Relaxed structures from a DFT study of one Ne atom in hydrogenated amorphous silicon carbide (SiC:H) with 42% H (modelled as Si40C44H60)

They can include metastable forms, forms that only their symmetry keeps from distorting, and reference structures, such as a clean host or a free molecule. Many lattices were held, and may come from another functional. Learned potentials proposed many of the starting structures, and made any amorphous part.

A cell of the film with one added Ne (44 C, 60 H, 1 Ne and 40 Si atoms), relaxed in r2SCAN+rVV10:
145
Lattice="11.4474 0.0899 0.2457 0.0923 10.924 -0.1013 0.2457 -0.1011 11.2469" pbc="T T T"
H 2.892 6.221 0.061
C 1.932 2.466 0.182
Si 3.068 0.947 0.253
H 6.27 9.409 0.359
H 2.83 9.457 0.36
C 2.171 10.336 0.41
C 3.417 5.364 0.503
H 5.394 0.529 0.954
C 10.596 2.038 1.049
H 7.348 2.734 1.036
C 9.489 5.037 0.998
Si 5.182 5.863 0.951
C 8.611 8.079 0.955
Si 10.461 8.672 0.971
H 10.496 5.43 1.188
H 4.895 7.284 1.21
H 11.258 7.494 1.366
Si 9.55 0.539 1.528
C 4.509 0.928 1.466
H 3.011 5.266 1.518
Si 0.755 2.449 1.704
H 5.412 3.666 1.777
H 4.772 1.9 1.888
H 9.04 4.849 1.986
Si 1.237 10.329 2.017
H 7.107 9.997 2.149
Ne 1.052 5.939 2.204
C 10.81 10.102 2.152
H 4.301 0.249 2.3
C 5.622 4.609 2.307
H 2.18 8.069 2.312
H 7.256 1.07 2.377
H 0.685 3.744 2.409
H 6.708 4.601 2.474
H 5.462 8.137 2.602
Si 7.73 8.754 2.641
C 8.258 1.137 2.815
H 6.46 6.719 2.777
C 1.335 1.105 2.873
H 8.488 2.204 2.919
C 2.185 8.979 2.924
H 3.228 9.324 2.958
H 2.39 1.306 3.105
C 6.278 7.712 3.191
H 10.776 7.9 3.542
H 8.623 6.195 3.619
H 3.369 5.101 3.695
H 0.808 1.174 3.829
H 4.443 2.013 3.934
H 1.908 8.709 3.94
Si 10.484 9.317 3.85
H 7.886 3.545 4.038
Si 4.728 4.531 3.952
H 10.617 4.413 4.113
H 0.844 6.89 4.153
C 8.676 9.389 4.184
Si 8.277 0.422 4.565
H 10.556 1.502 4.577
H 5.059 9.91 4.606
C 4.58 2.789 4.695
C 8.74 6.278 4.709
Si 5.557 7.378 4.895
H 4.144 7.855 4.966
C 7.707 3.521 5.119
C 0.414 6.539 5.085
Si 10.441 5.46 5.171
H 0.937 9.961 5.172
C 5.582 5.57 5.251
C 9.828 1.37 5.383
H 1.991 2.152 5.395
Si 8.422 7.974 5.463
C 11.357 9.681 5.535
Si 6.166 2.524 5.644
Si 7.404 5.283 5.578
H 1.173 5.959 5.612
H 2.688 5.152 5.708
C 6.738 0.729 5.761
Si 5.845 10.005 5.874
Si 3.203 2.73 6.033
Si 9.208 3.017 6.118
C 6.657 8.231 6.134
H 8.189 9.964 6.27
C 3.059 4.519 6.515
Si 11.343 8.029 6.473
Si 10.303 0.031 6.628
C 10.253 4.56 6.818
Si 4.813 4.993 6.89
C 9.565 7.746 6.979
C 8.734 10.401 7.093
H 0.846 2.759 7.3
C 5.754 3.378 7.323
H 4.289 8.899 7.321
H 2.438 4.664 7.398
C 4.81 9.859 7.406
Si 7.538 0.914 7.47
C 7.612 5.675 7.459
H 1.671 6.91 7.519
H 4.049 10.617 7.545
C 3.415 1.877 7.747
C 8.473 2.523 7.682
H 2.895 0.922 7.825
Si 9.365 6.048 7.788
Si 6.571 7.265 7.836
C 0.954 7.705 7.754
H 4.008 7.043 8.01
H 1.555 8.6 7.963
Si 7.305 3.946 8.142
Si 11.453 3.916 8.135
C 4.905 6.422 8.133
Si 8.868 8.98 8.204
H 0.398 0.633 8.251
H 2.766 2.554 8.33
H 0.848 4.959 8.323
C 10.809 0.402 8.386
Si 5.094 2.184 8.62
Si 9.686 1.839 8.895
Si 5.882 9.948 8.948
C 6.454 0.793 9.004
H 2.077 10.119 8.956
C 7.262 8.599 9.113
H 4.851 6.023 9.155
H 2.697 4.24 9.479
C 9.919 6.323 9.637
Si 11.573 7.396 9.648
Si 10.187 10.085 9.645
C 10.844 3.034 9.758
H 10.41 5.364 9.878
H 3.856 0.712 10.127
H 4.985 9.672 10.098
H 6.623 6.363 10.198
H 1.085 6.463 10.178
Si 1.294 10.262 10.214
Si 7.96 1.158 10.252
C 5.045 3.083 10.285
Si 6.793 3.939 10.366
Si 0.563 1.725 10.522
C 11.408 9.037 10.54
Si 3.328 3.748 10.733
H 5.244 2.272 10.996
C 6.925 5.703 11.024
Si 7.848 9.076 10.997
C 8.936 10.668 11.026
C 7.961 2.754 11.254
Si 8.774 6.269 11.317
Si 9.815 3.268 11.403

A cell of the film with one added Ne (44 C, 60 H, 1 Ne and 40 Si atoms), relaxed in r2SCAN+rVV10:
145
Lattice="11.4474 0.0899 0.2457 0.0923 10.924 -0.1013 0.2457 -0.1011 11.2469" pbc="T T T"
C 1.943 2.458 0.142
Si 3.08 0.948 0.25
H 6.285 9.382 0.366
H 2.823 9.464 0.393
C 2.17 10.349 0.418
C 3.389 5.387 0.488
H 5.393 0.528 0.982
C 10.593 2.028 1.012
H 7.368 2.738 1.038
C 9.499 5.031 0.989
Si 5.16 5.855 0.973
C 8.634 8.072 0.964
Si 10.491 8.66 0.982
H 10.504 5.428 1.183
H 4.873 7.274 1.246
H 11.308 7.487 1.403
Si 9.553 0.537 1.518
C 4.503 0.93 1.484
H 2.899 5.369 1.475
Si 0.743 2.493 1.635
H 5.387 3.653 1.792
H 4.766 1.9 1.91
H 9.051 4.834 1.977
Si 1.234 10.38 2.026
H 7.113 9.992 2.144
H 0.63 3.873 2.163
C 10.817 10.111 2.152
H 4.283 0.253 2.317
C 5.601 4.595 2.321
H 7.262 1.077 2.371
H 2.102 8.106 2.357
H 6.688 4.587 2.479
H 5.468 8.138 2.609
Si 7.736 8.752 2.644
C 8.264 1.14 2.811
H 6.461 6.717 2.777
C 1.32 1.187 2.854
H 8.497 2.206 2.915
C 2.181 9.032 2.942
H 3.239 9.325 2.917
H 2.375 1.386 3.089
C 6.282 7.709 3.195
H 10.755 7.909 3.535
H 8.592 6.198 3.617
H 3.374 5.12 3.717
H 0.792 1.258 3.809
Si 10.479 9.327 3.847
H 4.447 2 3.959
H 7.874 3.54 4.042
Si 4.718 4.524 3.972
H 1.94 8.796 3.975
H 10.515 4.423 4.078
H 0.807 6.865 4.078
C 8.671 9.396 4.186
Ne 1.364 3.843 4.293
Si 8.273 0.425 4.564
H 10.551 1.497 4.576
H 5.05 9.913 4.619
C 4.577 2.779 4.718
C 8.713 6.288 4.706
Si 5.554 7.374 4.899
C 0.396 6.533 5.031
H 4.142 7.854 4.962
C 7.702 3.52 5.123
Si 10.405 5.465 5.148
H 0.931 9.972 5.17
C 5.573 5.565 5.266
C 9.824 1.369 5.384
H 2.065 1.969 5.504
H 1.165 5.957 5.548
Si 8.411 7.98 5.462
C 11.354 9.684 5.529
Si 7.394 5.282 5.584
Si 6.168 2.521 5.658
C 6.739 0.727 5.767
H 2.67 5.109 5.762
Si 5.842 10.005 5.882
Si 3.233 2.673 6.091
Si 9.205 3.017 6.116
C 6.651 8.232 6.139
H 8.186 9.963 6.276
Si 11.341 8.021 6.444
Si 10.3 0.027 6.627
C 3.062 4.471 6.554
C 10.25 4.562 6.799
Si 4.813 4.978 6.908
C 9.567 7.743 6.967
C 8.734 10.397 7.098
H 0.848 2.761 7.273
C 5.762 3.371 7.342
H 4.299 8.894 7.335
C 4.816 9.855 7.42
Si 7.542 0.912 7.476
H 2.462 4.617 7.452
C 7.613 5.674 7.46
H 1.663 6.888 7.498
H 4.052 10.609 7.562
C 8.478 2.521 7.684
C 0.95 7.689 7.728
C 3.447 1.857 7.81
Si 9.366 6.047 7.779
Si 6.572 7.261 7.84
H 2.924 0.905 7.904
H 1.558 8.581 7.929
H 4.007 7.037 8.014
Si 11.455 3.918 8.112
C 4.904 6.417 8.141
H 0.407 0.621 8.239
Si 7.314 3.948 8.152
Si 8.877 8.972 8.203
H 0.845 4.963 8.302
C 10.816 0.392 8.384
H 2.798 2.548 8.377
Si 5.118 2.179 8.656
Si 9.694 1.834 8.89
C 6.468 0.788 9.018
Si 5.894 9.943 8.959
H 2.099 10.092 8.96
C 7.272 8.591 9.115
H 4.852 6.027 9.167
H 2.718 4.244 9.462
C 9.918 6.319 9.63
Si 11.576 7.388 9.632
Si 10.199 10.074 9.647
C 10.854 3.036 9.736
H 10.409 5.359 9.87
H 3.897 0.692 10.141
H 5.002 9.661 10.111
H 1.091 6.449 10.152
H 6.614 6.368 10.221
Si 1.307 10.25 10.211
Si 7.972 1.155 10.255
C 5.057 3.094 10.307
Si 6.799 3.948 10.378
Si 0.57 1.714 10.488
C 11.422 9.022 10.541
Si 3.329 3.755 10.726
H 5.25 2.297 11.036
C 6.917 5.708 11.047
Si 7.864 9.065 11.001
C 8.944 10.659 11.025
H 3.179 6.136 11.209
C 7.969 2.756 11.25
Si 8.777 6.267 11.323
Si 9.822 3.267 11.382

A cell of the film with one added Ne (44 C, 60 H, 1 Ne and 40 Si atoms), relaxed in r2SCAN+rVV10:
145
Lattice="11.4474 0.0899 0.2457 0.0923 10.924 -0.1013 0.2457 -0.1011 11.2469" pbc="T T T"
C 1.922 2.48 0.186
Si 3.058 0.964 0.262
H 6.27 9.412 0.363
H 2.816 9.476 0.381
C 2.158 10.356 0.421
C 3.371 5.414 0.481
H 5.38 0.533 0.966
H 7.336 2.745 1.045
C 9.474 5.05 1.006
Si 5.141 5.881 0.966
C 8.611 8.088 0.965
Si 10.468 8.671 0.983
C 10.585 2.059 1.059
H 10.48 5.444 1.206
H 4.864 7.304 1.228
H 11.282 7.495 1.401
Si 9.54 0.553 1.532
C 4.497 0.936 1.478
H 2.88 5.406 1.468
Si 0.746 2.49 1.704
H 5.345 3.681 1.789
H 4.768 1.903 1.906
H 9.017 4.857 1.99
Si 1.221 10.358 2.027
H 7.091 10.004 2.149
C 10.799 10.116 2.156
H 4.283 0.255 2.31
C 5.571 4.621 2.316
H 2.059 8.065 2.311
H 7.243 1.077 2.38
H 0.697 3.827 2.358
H 6.658 4.601 2.474
H 5.45 8.145 2.614
Si 7.716 8.765 2.647
C 8.244 1.149 2.819
H 6.446 6.724 2.783
C 1.32 1.145 2.881
H 8.47 2.217 2.921
C 2.147 8.979 2.916
H 3.209 9.261 2.902
H 2.376 1.343 3.109
C 6.267 7.717 3.197
H 10.733 7.912 3.535
H 8.602 6.199 3.621
H 3.333 5.122 3.726
H 0.799 1.213 3.84
Si 10.457 9.33 3.849
H 1.897 8.726 3.943
H 4.398 2.035 3.96
H 7.864 3.553 4.046
Si 4.694 4.55 3.97
H 10.578 4.395 4.119
H 0.785 6.869 4.075
C 8.652 9.404 4.189
Si 8.261 0.437 4.571
H 10.542 1.515 4.582
H 5.123 9.894 4.587
C 4.551 2.81 4.718
C 8.723 6.284 4.71
Si 5.549 7.393 4.905
C 0.395 6.538 5.037
H 4.138 7.879 4.978
C 7.687 3.53 5.127
Si 10.42 5.456 5.166
H 0.901 9.961 5.151
C 5.565 5.585 5.263
Ne 2.892 10.754 5.256
C 9.814 1.381 5.388
H 1.943 2.26 5.409
H 1.174 5.963 5.54
Si 8.411 7.981 5.465
C 11.328 9.684 5.529
Si 7.387 5.293 5.584
Si 6.144 2.538 5.656
C 6.728 0.745 5.771
H 2.678 5.209 5.761
Si 5.859 10.009 5.88
Si 3.174 2.781 6.056
Si 9.192 3.027 6.123
C 6.655 8.236 6.147
H 8.182 9.975 6.279
Si 11.332 8.025 6.449
Si 10.291 0.04 6.632
C 3.052 4.563 6.556
C 10.242 4.569 6.82
Si 4.809 5.017 6.912
C 9.558 7.751 6.976
C 8.723 10.414 7.103
H 0.835 2.771 7.311
C 5.741 3.394 7.337
H 4.276 8.924 7.324
H 2.442 4.702 7.448
C 4.814 9.874 7.407
Si 7.527 0.928 7.48
C 7.602 5.683 7.465
H 1.659 6.908 7.509
H 4.07 10.647 7.551
C 8.463 2.536 7.691
C 0.939 7.704 7.735
H 2.881 0.937 7.819
C 3.39 1.9 7.757
Si 9.354 6.056 7.789
Si 6.572 7.278 7.848
H 1.54 8.602 7.936
H 4.009 7.066 8.029
Si 11.439 3.927 8.141
Si 7.294 3.958 8.154
C 4.905 6.445 8.152
Si 8.869 8.988 8.206
H 0.391 0.648 8.254
H 0.828 4.974 8.329
C 10.803 0.413 8.39
H 2.739 2.559 8.357
Si 5.076 2.201 8.632
Si 9.676 1.849 8.901
C 6.441 0.808 9.014
Si 5.881 9.958 8.953
H 2.071 10.127 8.963
C 7.265 8.611 9.12
H 4.853 6.045 9.173
H 2.674 4.24 9.477
C 9.904 6.333 9.64
Si 11.562 7.404 9.639
Si 10.186 10.093 9.652
C 10.832 3.045 9.765
H 10.396 5.375 9.883
H 3.85 0.723 10.137
H 4.98 9.675 10.098
H 6.603 6.379 10.215
H 1.078 6.466 10.159
Si 1.287 10.271 10.221
Si 7.949 1.171 10.26
C 5.025 3.106 10.297
Si 6.775 3.956 10.379
Si 0.551 1.738 10.53
C 11.406 9.038 10.546
Si 3.304 3.77 10.739
H 5.222 2.297 11.012
C 6.9 5.719 11.044
Si 7.85 9.086 11.003
C 8.932 10.68 11.03
H 3.163 6.157 11.192
C 7.946 2.768 11.262
Si 8.758 6.282 11.326
Si 9.801 3.282 11.408

A cell of the film with one added Ne (44 C, 60 H, 1 Ne and 40 Si atoms), relaxed in r2SCAN+rVV10:
145
Lattice="11.5108 0.0147 0.3365 0.017 11.3964 0.351 0.337 0.3487 11.2962" pbc="T T T"
C 2.865 0.783 0.286
H 0.668 6.465 0.28
H 7.406 1.224 0.371
Si 1.098 1.457 0.446
H 10.191 3.807 0.45
H 6.62 8.041 0.537
C 4.127 3.744 0.578
H 8.925 6.177 0.617
H 3.188 4.302 0.661
C 8.013 0.478 0.931
C 11.134 0.317 1.014
Si 10.34 8.065 0.974
H 5.345 10.139 1.109
Si 9.588 1.468 1.242
H 6.924 5.349 1.422
C 9.43 6.556 1.515
H 4.52 3.57 1.585
Si 1.676 8.914 1.708
H 10.183 5.796 1.778
C 1.035 2.517 2.001
H 1.771 3.333 2.034
C 5.245 10.501 2.139
H 1.902 5.704 2.213
Si 6.72 0.148 2.298
H 4.7 6.684 2.28
Si 3.569 11.427 2.257
H 6.674 8.42 2.391
C 11.226 8.899 2.445
H 6.204 1.54 2.509
H 11.56 2.994 2.47
H 7.755 4.251 2.508
C 7.162 5.177 2.481
H 9.624 1.978 2.645
Si 2.309 7.046 2.712
H 8.257 8.983 2.771
Si 8.284 6.629 2.947
C 2.756 9.866 2.929
Si 11.018 10.678 2.876
H 6.222 4.988 2.993
H 3.766 2.259 3.098
C 4.177 7.192 3.106
C 7.463 8.305 3.141
Si 4.422 9.109 3.213
C 3.345 1.264 3.283
H 9.637 10.854 3.376
Si 1.495 1.466 3.549
H 11.395 4.953 3.823
C 0.637 11.166 4.026
H 3.834 0.87 4.182
C 1.23 7.723 4.194
Si 10.872 8.087 4.217
H 4.112 4.792 4.302
H 1.883 5.069 4.304
C 7.293 11.003 4.372
C 9.378 6.638 4.469
Si 1.804 9.689 4.499
H 8.331 11.306 4.51
H 0.612 3.411 4.642
H 6.675 0.225 4.705
Si 4.511 6.184 4.695
Si 6.921 9.195 4.734
H 8.541 3.708 4.766
H 6.473 4.801 4.899
Si 10.454 5.236 4.948
H 10.002 2.753 5.026
C 5.073 9.249 4.952
H 9.785 0.426 5.089
C 1.226 2.608 5.061
H 2.214 3.075 5.197
Si 1.595 6.205 5.206
C 9.484 3.669 5.329
C 6.274 5.766 5.374
H 4.804 8.283 5.41
Ne 5.754 2.577 5.628
H 4.516 0.331 5.819
Si 7.978 6.573 5.821
C 10.592 9.157 5.784
Si 11.009 11.035 5.771
C 3.197 6.599 6.075
C 7.568 8.313 6.289
H 5.967 5.474 6.393
C 11.485 5.919 6.413
C 2.52 9.807 6.4
Si 4.401 10.258 6.365
H 8.266 11.473 6.537
Si 0.596 2.127 6.78
H 3.426 5.861 6.86
Si 9.075 9.146 6.91
Si 11.398 7.782 7
Si 2.328 8.035 7.018
C 11.55 0.341 7.069
Si 9.175 3.771 7.161
C 8.433 5.524 7.398
C 8.479 10.895 7.44
H 5.397 7.135 7.531
H 8.136 2.812 7.639
Si 0.271 4.91 7.62
H 1.725 4.597 7.728
H 7.424 5.232 7.746
Si 6.387 8.217 7.746
H 3.8 0.413 7.922
C 5.5 9.85 7.877
Si 1.539 10.777 7.86
H 6.388 1.041 7.964
C 10.811 3.337 8.015
C 10.01 8.072 8.24
H 4.485 3.045 8.419
Si 6.891 11.032 8.439
Si 9.986 11.392 8.426
C 2.856 0.312 8.475
Si 2.186 2.068 8.578
Si 8.881 6.712 8.785
C 2.731 7.785 8.826
H 4.864 9.822 8.773
H 2.574 6.712 9.014
H 3.799 7.967 9
C 3.654 3.106 9.136
H 11.514 5.769 9.146
H 3.377 4.164 9.231
C 7.331 7.642 9.298
C 0.66 10.052 9.415
Si 10.425 9.426 9.452
C 9.943 0.878 9.683
Si 10.692 2.603 9.775
H 6.645 6.921 9.775
C 0.928 2.03 9.927
H 9.362 5.942 9.967
Si 1.705 8.694 10.103
C 7.255 10.646 10.214
H 11.501 6.984 10.496
H 4.811 10.992 10.451
Si 3.366 11.19 10.602
H 5.644 1.95 10.689
Si 7.717 8.888 10.654
H 6.401 11.021 10.78
Si 11.609 11.698 10.778
Si 4.275 2.534 10.851
C 0.52 7.554 10.924
C 9.512 9.393 11.116
Si 8.806 11.217 11.061
H 8.909 3.66 11.225
C 9.948 3.319 11.339
H 5.18 4.739 11.348
C 2.781 9.556 11.315
H 3.713 8.982 11.483

A cell of the film with one added Ne (44 C, 60 H, 1 Ne and 40 Si atoms), relaxed in r2SCAN+rVV10:
145
Lattice="11.5108 0.0147 0.3365 0.017 11.3964 0.351 0.337 0.3487 11.2962" pbc="T T T"
C 2.856 0.777 0.289
H 0.668 6.464 0.277
H 7.407 1.23 0.366
Si 1.092 1.453 0.449
H 10.238 3.79 0.462
H 6.619 8.041 0.53
C 4.087 3.743 0.596
H 8.918 6.18 0.609
H 3.134 4.277 0.68
C 8.012 0.482 0.926
C 11.131 0.312 1.012
Si 10.339 8.063 0.971
H 5.342 10.139 1.105
Si 9.59 1.465 1.244
H 6.91 5.351 1.429
C 9.426 6.555 1.508
H 4.48 3.573 1.603
Si 1.678 8.91 1.706
H 10.176 5.792 1.767
C 1.027 2.513 2.004
H 1.758 3.332 2.038
C 5.244 10.501 2.136
H 1.905 5.702 2.215
Si 6.718 0.15 2.292
H 4.704 6.683 2.279
Si 3.567 11.424 2.257
H 6.677 8.423 2.386
C 11.228 8.895 2.442
H 6.2 1.541 2.502
H 11.55 2.984 2.476
H 7.762 4.253 2.498
C 7.163 5.175 2.484
H 9.622 1.968 2.649
Si 2.312 7.044 2.712
H 8.26 8.983 2.768
Si 8.284 6.629 2.943
C 2.757 9.863 2.928
Si 11.018 10.674 2.875
H 6.233 4.977 3.009
H 3.763 2.256 3.096
C 4.181 7.191 3.105
C 7.464 8.306 3.137
Si 4.424 9.109 3.212
C 3.342 1.261 3.282
H 9.637 10.846 3.376
Si 1.493 1.463 3.55
H 11.407 4.964 3.816
C 0.638 11.162 4.025
H 3.832 0.869 4.181
C 1.233 7.722 4.193
Si 10.875 8.085 4.214
H 4.112 4.79 4.3
H 1.888 5.068 4.306
C 7.293 11.006 4.367
C 9.383 6.638 4.462
Si 1.806 9.688 4.498
H 8.33 11.313 4.505
H 0.619 3.412 4.644
H 6.673 0.229 4.699
Si 4.513 6.181 4.693
Si 6.923 9.197 4.73
H 8.556 3.707 4.754
H 6.463 4.775 4.934
Si 10.463 5.239 4.94
C 5.075 9.253 4.95
H 10.017 2.755 5.016
H 9.786 0.425 5.086
C 1.229 2.606 5.062
H 2.219 3.068 5.198
Si 1.599 6.205 5.206
C 9.498 3.671 5.316
C 6.274 5.76 5.379
H 4.804 8.287 5.408
H 4.529 0.341 5.819
Si 7.983 6.571 5.814
C 10.594 9.156 5.781
Si 11.01 11.033 5.769
C 3.201 6.601 6.073
C 7.569 8.311 6.283
H 5.966 5.503 6.407
C 11.489 5.921 6.411
C 2.524 9.81 6.397
Si 4.405 10.264 6.362
H 8.269 11.47 6.533
Si 0.598 2.127 6.78
H 3.429 5.864 6.86
Si 9.077 9.144 6.906
Si 11.402 7.783 6.997
Si 2.332 8.038 7.015
C 11.551 0.341 7.068
Si 9.183 3.77 7.147
C 8.441 5.524 7.387
C 8.481 10.893 7.436
H 5.395 7.14 7.531
H 8.142 2.805 7.605
Si 0.273 4.91 7.618
H 1.728 4.596 7.725
H 7.431 5.234 7.726
Si 6.388 8.218 7.742
H 3.801 0.411 7.924
C 5.503 9.853 7.874
Si 1.54 10.777 7.859
H 6.394 1.045 7.954
C 10.812 3.337 8.014
C 10.012 8.072 8.238
H 4.489 3.04 8.431
Si 6.893 11.034 8.434
Si 9.986 11.392 8.423
C 2.857 0.31 8.476
Si 2.187 2.066 8.581
Si 8.884 6.71 8.779
C 2.733 7.786 8.824
H 4.867 9.824 8.769
H 2.577 6.713 9.011
H 3.8 7.97 9
C 3.655 3.102 9.144
H 11.519 5.77 9.143
H 3.38 4.162 9.237
C 7.333 7.64 9.292
Si 10.425 9.426 9.45
C 0.66 10.051 9.414
C 9.942 0.88 9.68
Si 10.692 2.604 9.776
Ne 6.992 4.059 9.845
H 6.645 6.922 9.77
C 0.927 2.028 9.928
H 9.364 5.938 9.959
Si 1.705 8.693 10.1
C 7.255 10.647 10.21
H 11.501 6.982 10.492
H 4.81 10.996 10.454
Si 7.718 8.888 10.649
Si 3.363 11.188 10.603
H 5.629 1.942 10.722
H 6.4 11.019 10.775
Si 11.607 11.697 10.776
Si 4.263 2.531 10.865
C 0.519 7.552 10.921
C 9.512 9.395 11.114
Si 8.805 11.219 11.057
H 8.939 3.689 11.258
C 2.782 9.552 11.314
C 9.968 3.321 11.35
H 5.122 4.762 11.375
H 3.714 8.978 11.48

A cell of the film with one added Ne (44 C, 60 H, 1 Ne and 40 Si atoms), relaxed in r2SCAN+rVV10:
145
Lattice="11.5108 0.0147 0.3365 0.017 11.3964 0.351 0.337 0.3487 11.2962" pbc="T T T"
C 2.86 0.773 0.283
H 0.662 6.469 0.273
H 7.4 1.229 0.368
Si 1.096 1.456 0.441
H 10.187 3.81 0.447
H 6.619 8.048 0.531
C 4.304 3.621 0.64
H 8.912 6.181 0.614
H 3.419 4.241 0.818
C 8.008 0.482 0.927
C 11.128 0.32 1.009
Si 10.332 8.067 0.968
H 5.339 10.137 1.105
Si 9.584 1.472 1.238
H 6.885 5.386 1.433
C 9.421 6.56 1.51
H 4.737 3.341 1.605
Si 1.665 8.913 1.706
H 10.173 5.799 1.771
C 1.038 2.521 1.992
H 1.781 3.331 2.02
C 5.241 10.499 2.135
H 1.91 5.702 2.205
Si 6.715 0.148 2.292
H 4.707 6.682 2.293
Si 3.563 11.423 2.254
H 6.691 8.447 2.38
C 11.218 8.899 2.441
H 6.196 1.538 2.501
H 11.567 3.006 2.459
H 7.747 4.269 2.474
C 7.15 5.192 2.482
H 9.621 1.982 2.641
Si 2.308 7.046 2.708
H 8.275 8.99 2.788
Si 8.278 6.637 2.946
C 2.751 9.864 2.925
Si 11.011 10.68 2.871
H 6.224 4.989 3.013
H 3.762 2.253 3.102
C 4.176 7.193 3.111
C 7.467 8.317 3.14
Si 4.418 9.109 3.213
C 3.338 1.258 3.28
H 9.63 10.855 3.371
Si 1.49 1.468 3.543
H 11.393 4.96 3.817
C 0.631 11.169 4.02
H 3.822 0.86 4.18
C 1.225 7.725 4.188
Si 10.867 8.089 4.212
H 4.104 4.792 4.304
H 1.879 5.072 4.301
C 7.286 11.011 4.37
C 9.373 6.64 4.466
Si 1.799 9.694 4.494
H 8.323 11.319 4.51
H 0.617 3.42 4.638
H 6.664 0.234 4.698
Si 4.504 6.183 4.698
Si 6.917 9.202 4.732
H 8.544 3.707 4.759
H 6.455 4.778 4.936
Si 10.451 5.239 4.943
H 10.006 2.757 5.026
C 5.069 9.256 4.95
H 9.781 0.431 5.083
C 1.226 2.612 5.056
H 2.216 3.071 5.192
Si 1.591 6.208 5.202
C 9.485 3.672 5.324
C 6.265 5.761 5.384
H 4.799 8.291 5.41
H 4.523 0.344 5.818
Si 7.973 6.573 5.819
C 10.586 9.162 5.777
Si 11.004 11.04 5.766
C 3.19 6.604 6.074
C 7.562 8.314 6.284
H 5.958 5.502 6.412
C 11.481 5.924 6.409
C 2.516 9.817 6.393
Si 4.398 10.268 6.361
H 8.263 11.475 6.53
Si 0.595 2.135 6.776
H 3.415 5.87 6.864
Si 9.071 9.149 6.904
Si 11.395 7.788 6.992
Si 2.319 8.045 7.008
C 11.546 0.349 7.064
Si 9.174 3.775 7.156
C 8.433 5.528 7.396
C 8.476 10.898 7.433
H 5.389 7.144 7.535
H 8.135 2.816 7.633
Si 0.264 4.918 7.619
H 1.719 4.614 7.737
H 7.426 5.236 7.748
Si 6.383 8.223 7.743
H 3.799 0.418 7.922
H 6.387 1.048 7.945
C 5.497 9.858 7.872
Si 1.535 10.786 7.856
C 10.809 3.342 8.012
C 10.01 8.079 8.234
Si 6.888 11.04 8.431
Si 9.981 11.398 8.42
C 2.854 0.321 8.473
H 4.455 3.152 8.452
Si 2.184 2.077 8.581
Si 8.882 6.719 8.781
C 2.725 7.802 8.814
H 4.863 9.832 8.769
H 2.596 6.726 9.007
H 3.789 8.011 8.975
H 11.495 5.778 9.141
C 3.626 3.135 9.174
H 3.3 4.173 9.325
C 7.332 7.648 9.29
Si 10.42 9.432 9.445
C 0.654 10.059 9.409
C 9.937 0.884 9.678
Si 10.687 2.607 9.772
H 6.654 6.921 9.765
C 0.921 2.03 9.924
H 9.357 5.952 9.966
Si 1.694 8.697 10.095
C 7.249 10.653 10.207
H 11.49 6.982 10.491
H 4.795 10.963 10.45
H 5.624 1.851 10.59
Si 7.713 8.895 10.647
Si 3.353 11.184 10.599
Si 4.297 2.492 10.844
H 6.394 11.026 10.771
Si 11.602 11.701 10.774
C 0.51 7.555 10.916
Ne 4.611 6.894 11.108
C 9.508 9.399 11.109
Si 8.8 11.223 11.055
H 8.905 3.664 11.221
C 9.943 3.323 11.335
C 2.76 9.56 11.314
H 5.384 4.588 11.417
H 3.696 9.002 11.49
